Relaxed crystal structures

KPaF6 (Fm-3m), relaxed in r2SCAN:
{"group": "Fm-3m", "cell": {"a": 9.49}, "sites": [["K", "4a", 0, 0, 0], ["Pa", "4b", 0.5, 0.5, 0.5], ["F", "24e", 0.2785, 0, 0]]}

KPaF6 (P-31c), relaxed in r2SCAN:
{"group": "P-31c", "cell": {"a": 5.435, "c": 12.507}, "sites": [["K", "2b", 0, 0, 0], ["Pa", "2c", "1/3", "2/3", 0.25], ["F", "12i", 0.3298, 0.3549, 0.1492]]}

RbPaF6 (P-31c), relaxed in r2SCAN:
{"group": "P-31c", "cell": {"a": 5.565, "c": 13.105}, "sites": [["Rb", "2b", 0, 0, 0], ["Pa", "2c", "1/3", "2/3", 0.25], ["F", "12i", 0.3318, 0.3634, 0.1537]]}

PaF5 (R32), relaxed in r2SCAN:
{"group": "R32", "cell": {"a": 10.244, "c": 12.255}, "sites": [["Pa", "9d", 0.2599, 0, 0], ["F", "9d", 0.8572, 0, 0], ["F", "9d", 0.4583, 0, 0], ["F", "9e", 0.4515, 0, 0.5], ["F", "18f", 0.1967, 0.8205, 0.0987]]}

Cs2PaF7 (P63mc), relaxed in r2SCAN:
{"group": "P6_3mc", "cell": {"a": 7.234, "c": 9.232}, "sites": [["Pa", "2b", "1/3", "2/3", 0.25], ["Cs", "2b", "1/3", "2/3", 0.7917], ["Cs", "2a", 0, 0, 0.0519], ["F", "2b", "1/3", "2/3", 0.4776], ["F", "6c", 0.1641, 0.8359, 0.3053], ["F", "6c", 0.4627, 0.5373, 0.0968]]}

CsPaF6 (R-3), relaxed in PBEsol:
{"group": "R-3", "cell": {"a": 8.084, "c": 8.434}, "sites": [["Pa", "3a", 0, 0, 0], ["Cs", "3b", 0, 0, 0.5], ["F", "18f", 0.1745, 0.2285, 0.1499]]}

CsPaF6 (Cmme), relaxed in PBEsol:
{"group": "Cmme", "cell": {"a": 8.056, "b": 12.525, "c": 6.191}, "sites": [["Pa", "4a", 0.25, 0, 0], ["Cs", "4g", 0, 0.25, 0.4469], ["F", "8m", 0, 0.0674, 0.1387], ["F", "16o", 0.3044, 0.1163, 0.2327]]}
